Relaxed crystal structures

Na2W4O13 (C2/m), relaxed in r2SCAN:
{"group": "C2/m", "cell": {"a": 16.497, "b": 3.777, "c": 8.408, "beta": 96.03}, "sites": [["Na", "4i", 0.2878, 0, 0.8084], ["W", "4i", 0.0877, 0, 0.8695], ["W", "4i", 0.0985, 0, 0.4757], ["O", "2a", 0, 0, 0], ["O", "4i", -0.0007, 0, 0.6552], ["O", "4i", 0.1531, 0, 0.6929], ["O", "4i", 0.1725, 0, 0.0125], ["O", "4i", 0.1753, 0, 0.3492], ["O", "4i", 0.4059, 0, 0.5034], ["O", "4i", 0.4234, 0, 0.145]]}

Na2W4O13 (P-1), relaxed in r2SCAN:
{"group": "P-1", "cell": {"a": 6.071, "b": 7.797, "c": 6.527, "alpha": 93.39, "beta": 79.39, "gamma": 64.2}, "sites": [["Na", "2i", 0.1907, 0.6241, 0.5007], ["W", "2i", 0.7153, 0.1861, 0.0776], ["W", "2i", 0.1703, 0.2527, 0.8301], ["O", "2i", 0.0473, 0.1225, 0.1093], ["O", "2i", 0.8577, 0.2578, 0.8155], ["O", "2i", 0.3309, 0.9755, 0.7368], ["O", "2i", 0.4583, 0.2065, 0.9384], ["O", "2i", 0.5632, 0.4015, 0.2517], ["O", "2i", 0.2184, 0.3275, 0.5889], ["O", "1c", 0, 0.5, 0]]}

Na2W4O13 (P-1), relaxed in r2SCAN:
{"group": "P-1", "cell": {"a": 7.738, "b": 13.413, "c": 4.815, "alpha": 90.75, "beta": 83.48, "gamma": 103.38}, "sites": [["Na", "2i", 0.5349, 0.3076, 0.5327], ["Na", "2i", 0.9397, 0.3704, 0.5503], ["W", "2i", 0.3241, 0.0776, 0.4789], ["W", "2i", 0.7466, 0.1401, -0.0105], ["W", "2i", 0.1514, 0.2325, 0.0373], ["W", "2i", 0.298, 0.4865, -0.0286], ["O", "2i", 0.1629, 0.0983, 0.2675], ["O", "2i", 0.5455, 0.1458, 0.3037], ["O", "2i", 0.9364, 0.2332, 0.2407], ["O", "2i", 0.3062, 0.2967, 0.2543], ["O", "2i", 0.7327, 0.4269, 0.2702], ["O", "2i", 0.127, 0.4817, 0.2441], ["O", "2i", 0.4821, 0.5642, 0.1676], ["O", "2i", 0.8277, 0.6491, 0.1776], ["O", "2i", 0.2832, 0.7494, 0.1666], ["O", "2i", 0.6866, 0.822, 0.2525], ["O", "2i", 0.032, 0.8665, 0.1793], ["O", "2i", 0.378, 0.9576, 0.224], ["O", "2i", 0.7666, 0.0255, 0.2757]]}

Na2W4O13 (P-1), relaxed in r2SCAN:
{"group": "P-1", "cell": {"a": 5.123, "b": 19.749, "c": 5.108, "alpha": 91.01, "beta": 89.56, "gamma": 82.36}, "sites": [["Na", "2i", 0.3838, 0.2404, 0.4925], ["Na", "2i", 0.7773, 0.4527, 0.5121], ["W", "2i", 0.4577, 0.0762, 0.0557], ["W", "2i", 0.92, 0.1558, 0.9368], ["W", "2i", 0.8308, 0.3107, 0.0294], ["W", "2i", 0.291, 0.3979, 0.9835], ["O", "2i", 0.3864, -0.0007, 0.2121], ["O", "2i", 0.7643, 0.0913, 0.2019], ["O", "2i", 0.8406, 0.9128, 0.2051], ["O", "2i", 0.2315, 0.1447, 0.2101], ["O", "2i", 0.3849, 0.8598, 0.2195], ["O", "2i", 0.7691, 0.2276, 0.1899], ["O", "2i", 0.9902, 0.7719, 0.2345], ["O", "2i", 0.1485, 0.3124, 0.1939], ["O", "2i", 0.4573, 0.6843, 0.1998], ["O", "2i", 0.6182, 0.3756, 0.2195], ["O", "2i", 0.0042, 0.6277, 0.203], ["O", "2i", 0.1375, 0.4522, 0.2292], ["O", "2i", 0.6013, 0.5448, 0.2343]]}

Na2W4O13 (C2/m), no spin, relaxed in r2SCAN:
{"group": "C2/m", "cell": {"a": 5.094, "b": 39.334, "c": 5.109, "beta": 90.22}, "sites": [["Na", "4h", 0, 0.6179, 0.5], ["Na", "4h", 0, 0.2261, 0.5], ["W", "4g", 0, 0.5377, 0], ["W", "4g", 0, 0.0787, 0], ["W", "4g", 0, 0.1556, 0], ["W", "4g", 0, 0.6993, 0], ["O", "4i", 0.3791, 0, 0.2042], ["O", "8j", 0.7991, 0.0462, 0.2096], ["O", "8j", 0.3057, 0.0704, 0.2147], ["O", "8j", 0.8802, 0.1146, 0.2088], ["O", "8j", 0.3064, 0.1571, 0.1991], ["O", "8j", 0.8141, 0.1872, 0.2082], ["O", "8j", 0.3663, 0.227, 0.23]]}

Na2W4O13 (P-1), relaxed in r2SCAN:
{"group": "P-1", "cell": {"a": 7.862, "b": 12.734, "c": 5.36, "alpha": 84.66, "beta": 95.51, "gamma": 99.29}, "sites": [["Na", "2i", 0.777, 0.1216, 0.5304], ["Na", "2i", 0.9327, 0.3761, 0.5243], ["W", "2i", 0.3629, 0.0705, 0.9434], ["W", "2i", 0.1241, 0.2286, 0.0673], ["W", "2i", 0.5881, 0.2997, 0.9812], ["W", "2i", 0.3025, 0.461, 0.1045], ["O", "2i", 0.2369, 0.1092, 0.199], ["O", "2i", 0.6042, 0.1853, 0.1874], ["O", "2i", 1.0009, 0.2413, 0.3111], ["O", "2i", 0.3776, 0.3307, 0.2084], ["O", "2i", 0.7386, 0.4123, 0.1314], ["O", "2i", 0.1713, 0.4776, 0.334], ["O", "2i", 0.505, 0.558, 0.1886], ["O", "2i", 0.8647, 0.6288, 0.1052], ["O", "2i", 0.2962, 0.717, 0.2678], ["O", "2i", 0.632, 0.7844, 0.1828], ["O", "2i", 0.019, 0.8355, 0.1528], ["O", "2i", 0.4335, 0.9589, 0.191], ["O", "2i", 0.7966, -0.005, 0.2491]]}

Na2W4O13 (P-1), relaxed in r2SCAN:
{"group": "P-1", "cell": {"a": 8.505, "b": 12.572, "c": 4.887, "alpha": 92.96, "beta": 88.7, "gamma": 104.4}, "sites": [["Na", "2i", 0.8175, 0.1365, -0.0301], ["Na", "2i", 0.8825, 0.3834, 0.4713], ["W", "2i", 0.3805, 0.0708, 0.5276], ["W", "2i", 0.1548, 0.2338, 0.4919], ["W", "2i", 0.5655, 0.2925, 1.0057], ["W", "2i", 0.2996, 0.4544, 0.019], ["O", "2i", 0.2369, 0.1198, 0.3071], ["O", "2i", 0.5547, 0.188, 0.2426], ["O", "2i", 0.9983, 0.2483, 0.2872], ["O", "2i", 0.3416, 0.3358, 0.1961], ["O", "2i", 0.679, 0.4172, 0.2201], ["O", "2i", 0.1332, 0.4741, 0.2082], ["O", "2i", 0.4699, 0.5664, 0.1893], ["O", "2i", 0.7993, 0.6319, 0.2929], ["O", "2i", 0.267, 0.7199, 0.1941], ["O", "2i", 0.5936, 0.7892, 0.2625], ["O", "2i", -0.0494, 0.848, 0.2595], ["O", "2i", 0.4225, 0.9552, 0.2968], ["O", "2i", 0.7618, 0.006, 0.2628]]}

Na2W4O13 (P-1), relaxed in HSEsol:
{"group": "P-1", "cell": {"a": 8.596, "b": 12.407, "c": 4.88, "alpha": 92.14, "beta": 89.15, "gamma": 103.43}, "sites": [["Na", "2i", 0.8315, 0.1361, -0.0342], ["Na", "2i", 0.8732, 0.3806, 0.4791], ["W", "2i", 0.383, 0.0713, 0.5301], ["W", "2i", 0.163, 0.2385, 0.4941], ["W", "2i", 0.5613, 0.2903, 0.0051], ["W", "2i", 0.304, 0.4567, 0.0124], ["O", "2i", 0.2378, 0.1208, 0.315], ["O", "2i", 0.5454, 0.185, 0.2437], ["O", "2i", 1.0068, 0.2536, 0.2947], ["O", "2i", 0.3424, 0.336, 0.1937], ["O", "2i", 0.6726, 0.4125, 0.2217], ["O", "2i", 0.1418, 0.4782, 0.1969], ["O", "2i", 0.4713, 0.5669, 0.1849], ["O", "2i", 0.7898, 0.6259, 0.299], ["O", "2i", 0.2737, 0.7244, 0.1855], ["O", "2i", 0.5928, 0.7873, 0.2663], ["O", "2i", -0.0627, 0.8401, 0.2516], ["O", "2i", 0.421, 0.9546, 0.3031], ["O", "2i", 0.7517, 0.0046, 0.2547]]}

Na2W4O13 (P-1), relaxed in r2SCAN:
{"group": "P-1", "cell": {"a": 8.423, "b": 12.94, "c": 5.185, "alpha": 83.2, "beta": 90.27, "gamma": 100.57}, "sites": [["Na", "2i", 0.8357, 0.1112, 0.6216], ["Na", "2i", 0.98, 0.3734, 0.6162], ["W", "2i", 0.4019, 0.0763, 0.849], ["W", "2i", 0.1325, 0.2369, 0.1162], ["W", "2i", 0.5829, 0.2775, 0.3053], ["W", "2i", 0.3281, 0.4808, 0.1289], ["O", "2i", 0.2637, 0.1424, 0.0509], ["O", "2i", 0.5827, 0.188, 0.0796], ["O", "2i", 1.0788, 0.2261, 0.444], ["O", "2i", 0.388, 0.3396, 0.247], ["O", "2i", 0.7016, 0.404, 0.1142], ["O", "2i", 0.1944, 0.4953, 0.3727], ["O", "2i", 0.524, 0.543, 0.2158], ["O", "2i", 0.8415, 0.6242, 0.0395], ["O", "2i", 0.2521, 0.7304, 0.4913], ["O", "2i", 0.5533, 0.8153, 0.4186], ["O", "2i", 0.045, 0.8141, 0.0295], ["O", "2i", 0.413, 0.9823, 0.1916], ["O", "2i", 0.7469, 0.0064, 0.2934]]}

Na2W4O13 (P-1), relaxed in r2SCAN:
{"group": "P-1", "cell": {"a": 8.31, "b": 12.459, "c": 4.789, "alpha": 88.01, "beta": 89.75, "gamma": 99.41}, "sites": [["Na", "2i", 0.767, 0.1442, -0.0173], ["Na", "2i", 0.9636, 0.3725, 0.5238], ["W", "2i", 0.3653, 0.0696, 0.4973], ["W", "2i", 0.1548, 0.2246, -0.0141], ["W", "2i", 0.5601, 0.3084, 0.4877], ["W", "2i", 0.3059, 0.4721, 0.0474], ["O", "2i", 0.2423, 0.1169, 0.2069], ["O", "2i", 0.5607, 0.1945, 0.2742], ["O", "2i", 1.0052, 0.2513, 0.2158], ["O", "2i", 0.3541, 0.3484, 0.2449], ["O", "2i", 0.6839, 0.4183, 0.2616], ["O", "2i", 0.1357, 0.4967, 0.2283], ["O", "2i", 0.4776, 0.5634, 0.2203], ["O", "2i", 0.8083, 0.635, 0.2007], ["O", "2i", 0.2825, 0.7133, 0.2898], ["O", "2i", 0.6208, 0.7919, 0.3041], ["O", "2i", -0.0307, 0.849, 0.2497], ["O", "2i", 0.4407, 0.9607, 0.2875], ["O", "2i", 0.7816, 0.0095, 0.3021]]}

Na2W4O13 (P21), relaxed in r2SCAN:
{"group": "P2_1", "cell": {"a": 12.764, "b": 4.857, "c": 8.382, "beta": 95.38}, "sites": [["Na", "2a", 0.1657, 0.0105, 0.8195], ["Na", "2a", 0.3831, 0.5, 0.9752], ["W", "2a", 0.0725, 0.4251, 0.3888], ["W", "2a", 0.2347, -0.0683, 0.1805], ["W", "2a", 0.2978, 0.4778, 0.5747], ["W", "2a", 0.465, 0.0243, 0.3271], ["O", "2a", 0.1311, 0.1349, 0.2793], ["O", "2a", 0.1832, 0.2687, 0.5916], ["O", "2a", 0.2655, 0.1863, 1.0453], ["O", "2a", 0.3458, 0.1845, 0.3906], ["O", "2a", 0.4074, 0.2923, 0.6958], ["O", "2a", 0.4887, 0.2255, 0.1629], ["O", "2a", 0.5617, 0.1838, 0.4904], ["O", "2a", 0.6279, 0.2683, 0.7966], ["O", "2a", 0.7201, 0.2238, 0.2805], ["O", "2a", 0.7881, 0.138, 0.6135], ["O", "2a", 0.833, 0.2119, 0.9529], ["O", "2a", 0.9665, 0.2015, 0.4536], ["O", "2a", -0.0061, 0.0882, 0.771]]}

Na2W4O13 (P-1), relaxed in r2SCAN:
{"group": "P-1", "cell": {"a": 8.313, "b": 12.526, "c": 4.876, "alpha": 86.54, "beta": 90.71, "gamma": 98.88}, "sites": [["Na", "2i", 0.8285, 0.1293, 0.5827], ["Na", "2i", 0.9385, 0.3746, 0.5391], ["W", "2i", 0.3921, 0.0824, 0.5915], ["W", "2i", 0.1568, 0.2249, 0.0673], ["W", "2i", 0.5842, 0.2921, 1.0388], ["W", "2i", 0.2998, 0.4658, 0.0616], ["O", "2i", 0.252, 0.1302, 0.3141], ["O", "2i", 0.5797, 0.1951, 0.3175], ["O", "2i", 1, 0.2467, 0.2796], ["O", "2i", 0.3666, 0.3376, 0.2207], ["O", "2i", 0.7096, 0.414, 0.2085], ["O", "2i", 0.1447, 0.484, 0.279], ["O", "2i", 0.4761, 0.566, 0.1904], ["O", "2i", 0.8274, 0.6391, 0.1611], ["O", "2i", 0.2624, 0.7334, 0.1757], ["O", "2i", 0.5917, 0.7962, 0.177], ["O", "2i", -0.0582, 0.8584, 0.1706], ["O", "2i", 0.4198, 0.9729, 0.3019], ["O", "2i", 0.7504, 0.0084, 0.2332]]}

Na2W4O13 (P-1), relaxed in r2SCAN:
{"group": "P-1", "cell": {"a": 8.523, "b": 12.365, "c": 4.869, "alpha": 89.07, "beta": 91.98, "gamma": 99.38}, "sites": [["Na", "2i", 0.8106, 0.0995, 0.9063], ["Na", "2i", 0.9272, 0.3628, 0.5168], ["W", "2i", 0.3816, 0.0788, 0.5326], ["W", "2i", 0.1602, 0.2266, 0.0127], ["W", "2i", 0.5737, 0.2898, 1.0143], ["W", "2i", 0.2996, 0.469, 0.0546], ["O", "2i", 0.2484, 0.1237, 0.2508], ["O", "2i", 0.5638, 0.1899, 0.279], ["O", "2i", 1.0056, 0.2462, 0.2177], ["O", "2i", 0.3619, 0.3372, 0.196], ["O", "2i", 0.7017, 0.4114, 0.2071], ["O", "2i", 0.148, 0.4887, 0.2655], ["O", "2i", 0.4765, 0.5668, 0.1991], ["O", "2i", 0.824, 0.6355, 0.1932], ["O", "2i", 0.2744, 0.7369, 0.1908], ["O", "2i", 0.5992, 0.7951, 0.2225], ["O", "2i", 0.94, 0.8566, 0.2405], ["O", "2i", 0.4321, 0.9662, 0.2898], ["O", "2i", 0.7607, 0.0076, 0.2962]]}
